Relaxed structures from a DFT study of interstitial Cl at the 1/2⟨111⟩ 71° mixed dislocation in Mo (Im-3m)

They can include metastable forms and reference structures, such as a clean host or a free molecule. Learned potentials proposed many of the starting structures, and made any amorphous part.

The defect in the dipole's cell (ClMo609), relaxed in PBEsol with the first 417 atoms held:
610
Lattice="37.2058 0 -0.4518 1.2365 31.0146 0.4354 0 0 8.1315" pbc="T T T"
Mo 36.503 13.11 -0.17
Mo 28.993 4.07 -0.117
Mo 36.82 4.25 -0.085
Mo 21.181 4.267 -0.144
Mo 25.13 6.333 -0.12
Mo 32.86 6.316 -0.112
Mo 17.371 6.608 -0.111
Mo 28.992 8.49 -0.117
Mo 36.648 8.634 -0.127
Mo 21.357 8.67 -0.1
Mo 32.789 10.741 -0.128
Mo 25.204 10.775 -0.101
Mo 28.992 12.929 -0.115
Mo 21.506 13.174 -0.055
Mo 13.905 9.036 0.001
Mo 17.725 11.089 -0.047
Mo 14.124 13.567 0.037
Mo 17.855 15.637 0.018
Mo 10.41 11.468 0.111
Mo 10.399 15.875 0.106
Mo 6.924 9.01 0.228
Mo 6.688 13.537 0.182
Mo 2.95 15.581 0.2
Mo 3.434 6.584 0.337
Mo 3.089 11.046 0.273
Mo 3.693 2.279 0.429
Mo 7.634 4.643 0.438
Mo 7.77 0.3 0.521
Mo 15.705 0.194 0.643
Mo 11.747 2.535 0.604
Mo 19.779 2.158 0.719
Mo 15.888 4.507 0.737
Mo 11.963 6.821 0.708
Mo 35.569 2.031 0.842
Mo 31.592 4.093 0.797
Mo 23.794 4.17 0.767
Mo 27.705 6.286 0.785
Mo 35.445 6.386 0.794
Mo 19.969 6.503 0.786
Mo 31.546 8.502 0.784
Mo 23.896 8.584 0.795
Mo 16.336 8.886 0.841
Mo 27.727 10.72 0.792
Mo 35.31 10.815 0.764
Mo 20.198 10.967 0.831
Mo 31.505 12.939 0.774
Mo 23.987 13.062 0.827
Mo 16.582 13.432 0.902
Mo 20.321 15.509 0.894
Mo 5.072 28.987 0.946
Mo 9.275 9.206 1.041
Mo 12.848 11.391 0.952
Mo 9.16 13.642 1.036
Mo 12.898 15.846 0.98
Mo 16.654 17.957 0.961
Mo 9.136 18.08 1.014
Mo 5.331 20.204 1.024
Mo 12.914 20.298 0.997
Mo 16.745 22.435 0.993
Mo 9.094 22.517 1.004
Mo 5.196 24.632 0.994
Mo 12.935 24.733 1.003
Mo 16.847 26.849 1.021
Mo 9.049 26.926 0.991
Mo 12.955 29.146 1.013
Mo 5.542 11.198 1.137
Mo 5.418 15.718 1.07
Mo 6.079 6.699 1.244
Mo 1.978 8.735 1.219
Mo 1.771 13.242 1.159
Mo 2.253 4.361 1.279
Mo 2.436 0.066 1.365
Mo 6.379 2.417 1.367
Mo 10.411 0.344 1.469
Mo 10.405 4.759 1.465
Mo 18.37 0.067 1.57
Mo 22.428 2.039 1.639
Mo 14.434 2.425 1.569
Mo 37.691 15.438 1.589
Mo 26.396 4.1 1.68
Mo 34.199 4.157 1.712
Mo 18.549 4.379 1.656
Mo 30.28 6.28 1.691
Mo 22.553 6.41 1.687
Mo 14.726 6.717 1.691
Mo 26.442 8.519 1.693
Mo 34.1 8.553 1.686
Mo 18.83 8.77 1.719
Mo 30.258 10.707 1.687
Mo 22.694 10.862 1.719
Mo 26.483 12.975 1.71
Mo 34.012 13.005 1.66
Mo 15.277 11.234 1.798
Mo 19.039 13.299 1.776
Mo 22.786 15.382 1.77
Mo 19.135 17.845 1.843
Mo 11.562 9.219 1.891
Mo 11.65 13.653 1.893
Mo 7.902 15.827 1.942
Mo 15.384 15.757 1.855
Mo 11.649 18.09 1.903
Mo 15.437 20.244 1.889
Mo 7.852 20.278 1.916
Mo 19.283 22.349 1.888
Mo 3.993 22.384 1.915
Mo 11.648 22.529 1.905
Mo 7.78 24.703 1.9
Mo 15.511 24.686 1.909
Mo 3.821 26.769 1.873
Mo 19.46 26.752 1.932
Mo 11.648 26.949 1.905
Mo 7.714 29.086 1.871
Mo 15.577 29.082 1.937
Mo 7.973 11.368 1.982
Mo 4.231 13.387 2.03
Mo 4.138 17.908 1.959
Mo 0.83 6.478 2.149
Mo 4.482 8.855 2.097
Mo 0.609 10.919 2.105
Mo 1.02 2.149 2.216
Mo 4.919 4.491 2.198
Mo 8.834 6.815 2.218
Mo 5.109 0.192 2.293
Mo 9.07 2.532 2.331
Mo 13.05 0.301 2.416
Mo 17.114 2.289 2.507
Mo 13.177 4.653 2.495
Mo 36.503 13.11 2.54
Mo 28.993 4.07 2.593
Mo 36.82 4.25 2.625
Mo 21.181 4.267 2.567
Mo 25.13 6.333 2.59
Mo 32.86 6.316 2.599
Mo 17.371 6.608 2.6
Mo 28.992 8.49 2.594
Mo 36.648 8.634 2.584
Mo 21.357 8.67 2.61
Mo 32.789 10.741 2.583
Mo 25.204 10.775 2.61
Mo 28.992 12.929 2.596
Mo 13.905 9.036 2.712
Mo 17.725 11.089 2.663
Mo 21.506 13.174 2.656
Mo 14.124 13.567 2.748
Mo 17.855 15.637 2.729
Mo 10.41 11.467 2.822
Mo 10.399 15.875 2.816
Mo 6.629 18.014 2.839
Mo 14.158 18.044 2.789
Mo 17.947 20.157 2.78
Mo 10.383 20.311 2.812
Mo 6.541 22.465 2.813
Mo 14.199 22.5 2.805
Mo 18.088 24.609 2.811
Mo 10.36 24.739 2.807
Mo 6.441 26.862 2.786
Mo 14.244 26.919 2.819
Mo 10.339 29.147 2.796
Mo 6.924 9.01 2.939
Mo 6.688 13.537 2.893
Mo 2.95 15.581 2.911
Mo 18.212 28.98 2.86
Mo 3.434 6.584 3.047
Mo 3.089 11.046 2.983
Mo 3.693 2.279 3.139
Mo 7.634 4.643 3.148
Mo 7.77 0.3 3.232
Mo 11.747 2.535 3.315
Mo 15.705 0.194 3.353
Mo 19.779 2.158 3.43
Mo 15.888 4.507 3.448
Mo 11.963 6.821 3.419
Mo 31.592 4.093 3.508
Mo 23.794 4.17 3.477
Mo 27.705 6.286 3.495
Mo 35.445 6.386 3.505
Mo 19.969 6.503 3.497
Mo 31.546 8.502 3.495
Mo 23.896 8.584 3.505
Mo 27.727 10.72 3.502
Mo 35.31 10.815 3.475
Mo 20.198 10.967 3.542
Mo 31.505 12.939 3.485
Mo 23.987 13.062 3.537
Mo 35.569 2.031 3.553
Mo 16.336 8.886 3.552
Mo 16.582 13.432 3.612
Mo 20.321 15.509 3.605
Mo 12.848 11.391 3.662
Mo 9.16 13.642 3.746
Mo 12.898 15.846 3.691
Mo 16.654 17.957 3.672
Mo 9.136 18.08 3.725
Mo 5.331 20.204 3.735
Mo 12.914 20.298 3.707
Mo 16.745 22.435 3.704
Mo 9.094 22.517 3.714
Mo 5.196 24.632 3.704
Mo 12.935 24.733 3.714
Mo 16.847 26.849 3.732
Mo 9.049 26.926 3.701
Mo 5.072 28.987 3.657
Mo 12.955 29.146 3.724
Mo 9.274 9.205 3.752
Mo 5.542 11.198 3.848
Mo 5.418 15.718 3.78
Mo 1.978 8.735 3.929
Mo 1.771 13.242 3.869
Mo 2.253 4.361 3.99
Mo 6.079 6.699 3.954
Mo 2.436 0.066 4.075
Mo 6.379 2.417 4.078
Mo 10.411 0.344 4.179
Mo 10.405 4.759 4.176
Mo 18.37 0.067 4.28
Mo 22.428 2.039 4.349
Mo 14.434 2.425 4.279
Mo 37.691 15.438 4.299
Mo 26.396 4.1 4.39
Mo 34.199 4.157 4.423
Mo 18.549 4.379 4.367
Mo 30.28 6.28 4.402
Mo 22.553 6.41 4.398
Mo 14.726 6.717 4.402
Mo 26.442 8.519 4.404
Mo 34.1 8.553 4.396
Mo 18.83 8.77 4.429
Mo 30.258 10.707 4.397
Mo 22.694 10.862 4.429
Mo 26.483 12.975 4.42
Mo 34.012 13.005 4.37
Mo 15.277 11.234 4.509
Mo 19.039 13.299 4.487
Mo 22.786 15.382 4.48
Mo 11.562 9.219 4.602
Mo 11.65 13.653 4.603
Mo 15.384 15.757 4.565
Mo 19.135 17.845 4.553
Mo 11.649 18.09 4.613
Mo 15.437 20.244 4.6
Mo 7.852 20.278 4.627
Mo 19.283 22.349 4.599
Mo 3.993 22.384 4.626
Mo 11.648 22.529 4.616
Mo 7.78 24.703 4.61
Mo 15.511 24.686 4.619
Mo 3.821 26.769 4.584
Mo 19.46 26.752 4.642
Mo 11.648 26.949 4.616
Mo 7.714 29.086 4.581
Mo 15.577 29.082 4.647
Mo 7.973 11.368 4.693
Mo 4.231 13.387 4.741
Mo 7.902 15.827 4.653
Mo 4.138 17.908 4.669
Mo 4.482 8.855 4.808
Mo 0.609 10.919 4.816
Mo 1.02 2.149 4.926
Mo 4.919 4.491 4.909
Mo 0.83 6.478 4.86
Mo 8.834 6.815 4.928
Mo 5.109 0.192 5.004
Mo 9.07 2.532 5.041
Mo 13.05 0.301 5.126
Mo 17.114 2.289 5.218
Mo 13.177 4.653 5.205
Mo 28.993 4.07 5.304
Mo 36.82 4.25 5.336
Mo 21.181 4.267 5.277
Mo 25.13 6.333 5.301
Mo 32.86 6.316 5.309
Mo 17.371 6.608 5.31
Mo 28.992 8.49 5.304
Mo 36.648 8.634 5.294
Mo 21.357 8.67 5.321
Mo 32.788 10.741 5.293
Mo 25.204 10.775 5.32
Mo 28.992 12.929 5.307
Mo 36.503 13.11 5.251
Mo 13.905 9.036 5.422
Mo 17.725 11.089 5.374
Mo 21.506 13.174 5.366
Mo 17.855 15.637 5.439
Mo 10.41 11.467 5.532
Mo 14.124 13.567 5.459
Mo 10.399 15.875 5.527
Mo 14.158 18.044 5.5
Mo 17.947 20.157 5.49
Mo 10.383 20.311 5.522
Mo 6.541 22.465 5.524
Mo 14.199 22.5 5.516
Mo 18.088 24.609 5.522
Mo 10.36 24.739 5.518
Mo 6.441 26.862 5.497
Mo 14.244 26.919 5.529
Mo 10.339 29.147 5.507
Mo 6.924 9.01 5.649
Mo 6.688 13.537 5.603
Mo 2.95 15.581 5.621
Mo 6.629 18.014 5.55
Mo 18.212 28.98 5.57
Mo 3.089 11.046 5.694
Mo 3.693 2.279 5.85
Mo 3.434 6.584 5.758
Mo 7.77 0.3 5.942
Mo 7.634 4.642 5.859
Mo 11.747 2.535 6.025
Mo 15.705 0.194 6.064
Mo 19.779 2.158 6.14
Mo 11.963 6.821 6.129
Mo 31.592 4.093 6.218
Mo 23.794 4.17 6.188
Mo 15.888 4.507 6.158
Mo 27.705 6.286 6.206
Mo 35.445 6.386 6.215
Mo 19.969 6.503 6.207
Mo 31.546 8.502 6.205
Mo 23.896 8.584 6.216
Mo 27.727 10.72 6.213
Mo 35.31 10.815 6.185
Mo 31.505 12.939 6.195
Mo 23.987 13.062 6.248
Mo 35.569 2.031 6.263
Mo 16.336 8.886 6.262
Mo 20.198 10.967 6.252
Mo 16.582 13.432 6.323
Mo 20.321 15.509 6.315
Mo 12.848 11.39 6.373
Mo 12.898 15.846 6.401
Mo 16.654 17.957 6.382
Mo 9.136 18.08 6.435
Mo 5.331 20.204 6.445
Mo 12.914 20.298 6.418
Mo 16.745 22.435 6.415
Mo 9.094 22.517 6.425
Mo 5.196 24.632 6.415
Mo 12.935 24.733 6.424
Mo 16.847 26.849 6.442
Mo 9.049 26.926 6.412
Mo 5.072 28.987 6.367
Mo 12.955 29.146 6.434
Mo 9.274 9.206 6.463
Mo 9.16 13.642 6.457
Mo 5.418 15.718 6.491
Mo 1.978 8.735 6.64
Mo 5.542 11.198 6.558
Mo 1.771 13.242 6.58
Mo 2.253 4.361 6.7
Mo 6.079 6.699 6.665
Mo 2.436 0.066 6.786
Mo 6.379 2.417 6.789
Mo 10.411 0.344 6.89
Mo 10.405 4.758 6.887
Mo 18.37 0.067 6.991
Mo 14.434 2.425 6.99
Mo 37.691 15.438 7.009
Mo 22.428 2.039 7.06
Mo 26.396 4.1 7.101
Mo 34.199 4.157 7.134
Mo 18.549 4.379 7.078
Mo 30.28 6.28 7.113
Mo 22.553 6.41 7.109
Mo 14.726 6.717 7.113
Mo 26.442 8.519 7.115
Mo 34.1 8.553 7.107
Mo 18.83 8.77 7.14
Mo 30.258 10.707 7.108
Mo 22.694 10.862 7.14
Mo 26.483 12.975 7.131
Mo 34.012 13.005 7.081
Mo 15.277 11.234 7.22
Mo 19.039 13.299 7.198
Mo 22.786 15.382 7.191
Mo 11.562 9.219 7.313
Mo 11.65 13.653 7.314
Mo 15.384 15.757 7.276
Mo 19.135 17.845 7.264
Mo 11.649 18.09 7.324
Mo 15.437 20.244 7.311
Mo 7.852 20.278 7.338
Mo 19.283 22.349 7.31
Mo 3.993 22.384 7.337
Mo 11.648 22.529 7.327
Mo 7.78 24.703 7.321
Mo 15.511 24.686 7.33
Mo 3.821 26.769 7.295
Mo 11.648 26.949 7.327
Mo 7.714 29.086 7.292
Mo 7.973 11.368 7.404
Mo 7.902 15.827 7.364
Mo 4.138 17.908 7.38
Mo 19.46 26.752 7.353
Mo 15.577 29.082 7.358
Mo 4.482 8.855 7.519
Mo 0.609 10.919 7.527
Mo 4.231 13.387 7.452
Mo 1.02 2.149 7.637
Mo 4.919 4.491 7.62
Mo 0.83 6.478 7.571
Mo 8.834 6.815 7.639
Mo 5.109 0.192 7.715
Mo 13.05 0.301 7.837
Mo 9.07 2.532 7.752
Mo 17.114 2.289 7.929
Mo 13.177 4.653 7.916
Mo 14.158 18.044 8.211
Mo 17.947 20.157 8.201
Mo 10.383 20.311 8.233
Mo 6.541 22.465 8.235
Mo 14.199 22.5 8.227
Mo 18.088 24.609 8.233
Mo 10.36 24.739 8.229
Mo 6.441 26.862 8.208
Mo 14.244 26.919 8.24
Mo 10.339 29.147 8.218
Mo 6.629 18.014 8.261
Mo 18.212 28.98 8.281
Mo 32.739 15.189 -0.155
Mo 25.066 1.939 -0.148
Mo 32.923 1.934 -0.08
Mo 25.256 15.258 -0.067
Mo 21.601 17.716 0.011
Mo 25.354 19.78 -0.008
Mo 21.79 22.241 0.072
Mo 25.826 24.301 0.087
Mo 22.072 26.652 0.133
Mo 26.192 28.608 0.221
Mo 22.266 30.958 0.218
Mo 30.256 26.271 0.289
Mo 30.232 30.668 0.324
Mo 34.28 28.623 0.426
Mo 38.211 30.959 0.425
Mo 34.671 24.318 0.515
Mo 35.115 19.806 0.643
Mo 35.223 15.298 0.718
Mo 31.412 21.778 0.715
Mo 27.687 1.871 0.775
Mo 27.742 15.168 0.807
Mo 31.485 17.372 0.751
Mo 27.784 19.622 0.837
Mo 24.057 17.58 0.885
Mo 20.435 20.046 0.959
Mo 24.268 22.125 0.952
Mo 1.476 22.277 1.017
Mo 28.403 24.131 0.962
Mo 20.658 24.516 1.01
Mo 1.203 26.667 0.961
Mo 1.668 17.771 1.082
Mo 24.713 26.531 1.05
Mo 20.852 28.868 1.07
Mo 24.931 30.833 1.145
Mo 28.886 28.468 1.183
Mo 33.081 26.414 1.339
Mo 32.873 30.721 1.266
Mo 37.258 24.437 1.444
Mo 36.966 28.756 1.36
Mo 37.567 19.962 1.511
Mo 33.785 21.974 1.531
Mo 33.957 17.475 1.602
Mo 30.3 1.872 1.704
Mo 30.242 15.142 1.681
Mo 26.515 17.444 1.748
Mo 30.234 19.533 1.666
Mo 22.903 19.921 1.837
Mo 26.679 21.96 1.798
Mo 23.223 24.413 1.903
Mo 27.401 26.389 2
Mo 23.51 28.744 1.993
Mo 27.593 30.714 2.084
Mo 31.574 28.478 2.173
Mo 35.537 30.835 2.208
Mo 32.322 24.127 2.291
Mo 35.769 26.546 2.298
Mo 36.204 22.152 2.393
Mo 36.414 17.623 2.47
Mo 32.677 19.644 2.517
Mo 25.065 1.939 2.561
Mo 32.925 1.935 2.63
Mo 32.739 15.19 2.556
Mo 25.256 15.258 2.643
Mo 28.99 17.359 2.602
Mo 29.029 21.727 2.616
Cl 30.082 23.89 2.573
Mo 21.6 17.715 2.722
Mo 25.346 19.773 2.703
Mo 2.425 28.876 2.736
Mo 2.834 20.094 2.845
Mo 21.79 22.242 2.785
Mo 25.793 24.298 2.807
Mo 2.622 24.541 2.798
Mo 22.073 26.649 2.845
Mo 26.19 28.611 2.928
Mo 22.266 30.959 2.928
Mo 30.232 30.667 3.031
Mo 30.267 26.291 3.062
Mo 34.276 28.614 3.138
Mo 38.21 30.959 3.136
Mo 34.716 24.314 3.269
Mo 35.222 15.298 3.43
Mo 35.116 19.81 3.357
Mo 31.409 21.774 3.427
Mo 27.685 1.873 3.486
Mo 27.742 15.169 3.518
Mo 31.482 17.372 3.461
Mo 27.78 19.607 3.547
Mo 24.056 17.579 3.596
Mo 20.436 20.046 3.669
Mo 24.267 22.124 3.666
Mo 1.479 22.276 3.73
Mo 20.653 24.515 3.718
Mo 1.203 26.667 3.671
Mo 1.668 17.771 3.792
Mo 24.709 26.528 3.768
Mo 20.852 28.867 3.78
Mo 28.201 24.158 3.887
Mo 28.896 28.479 3.894
Mo 24.932 30.833 3.856
Mo 32.87 30.717 3.978
Mo 33.062 26.394 4.074
Mo 36.965 28.753 4.071
Mo 37.565 19.964 4.225
Mo 33.767 21.997 4.249
Mo 37.253 24.439 4.164
Mo 33.955 17.479 4.316
Mo 30.3 1.871 4.414
Mo 30.241 15.142 4.393
Mo 30.226 19.539 4.386
Mo 26.514 17.442 4.464
Mo 22.902 19.92 4.55
Mo 26.689 21.953 4.515
Mo 23.223 24.413 4.62
Mo 27.391 26.421 4.737
Mo 23.508 28.748 4.701
Mo 27.59 30.72 4.794
Mo 31.58 28.478 4.884
Mo 35.536 30.833 4.917
Mo 35.759 26.549 5.019
Mo 36.194 22.157 5.109
Mo 32.011 24.172 5.081
Mo 36.414 17.625 5.18
Mo 32.675 19.653 5.215
Mo 25.067 1.938 5.272
Mo 32.924 1.934 5.339
Mo 32.738 15.189 5.266
Mo 28.991 17.36 5.314
Mo 29.062 21.783 5.324
Mo 25.257 15.259 5.354
Mo 21.6 17.715 5.433
Mo 25.349 19.774 5.419
Mo 2.425 28.876 5.446
Mo 21.792 22.242 5.496
Mo 2.618 24.541 5.508
Mo 2.834 20.094 5.555
Mo 25.789 24.299 5.555
Mo 22.072 26.65 5.556
Mo 26.187 28.614 5.645
Mo 22.265 30.959 5.639
Mo 30.242 26.232 5.747
Mo 30.23 30.668 5.74
Mo 34.278 28.617 5.845
Mo 38.211 30.959 5.846
Mo 34.613 24.326 5.966
Mo 35.222 15.299 6.139
Mo 35.108 19.816 6.068
Mo 31.373 21.817 6.137
Mo 27.687 1.872 6.197
Mo 27.743 15.167 6.229
Mo 31.483 17.375 6.173
Mo 24.058 17.583 6.308
Mo 27.785 19.627 6.259
Mo 20.435 20.046 6.379
Mo 24.275 22.124 6.379
Mo 1.478 22.276 6.441
Mo 20.659 24.516 6.428
Mo 1.203 26.669 6.384
Mo 1.667 17.772 6.503
Mo 28.604 24.196 6.482
Mo 24.708 26.539 6.475
Mo 20.854 28.868 6.49
Mo 28.895 28.476 6.609
Mo 24.932 30.832 6.567
Mo 32.871 30.719 6.691
Mo 33.057 26.407 6.788
Mo 36.965 28.756 6.782
Mo 37.565 19.964 6.932
Mo 37.248 24.439 6.866
Mo 33.954 17.478 7.023
Mo 33.743 22.012 6.954
Mo 30.299 1.871 7.125
Mo 30.241 15.144 7.103
Mo 30.232 19.542 7.089
Mo 26.517 17.448 7.171
Mo 26.717 21.99 7.228
Mo 22.902 19.921 7.261
Mo 23.221 24.416 7.332
Mo 27.421 26.381 7.418
Mo 23.509 28.747 7.415
Mo 27.592 30.716 7.505
Mo 31.57 28.477 7.588
Mo 35.539 30.835 7.627
Mo 31.902 24.207 7.686
Mo 35.761 26.547 7.719
Mo 36.192 22.158 7.808
Mo 36.414 17.627 7.888
Mo 32.674 19.655 7.932
Mo 28.991 17.36 8.023
Mo 29.089 21.782 8.014
Mo 2.619 24.541 8.218
Mo 2.424 28.877 8.157
Mo 2.834 20.094 8.266
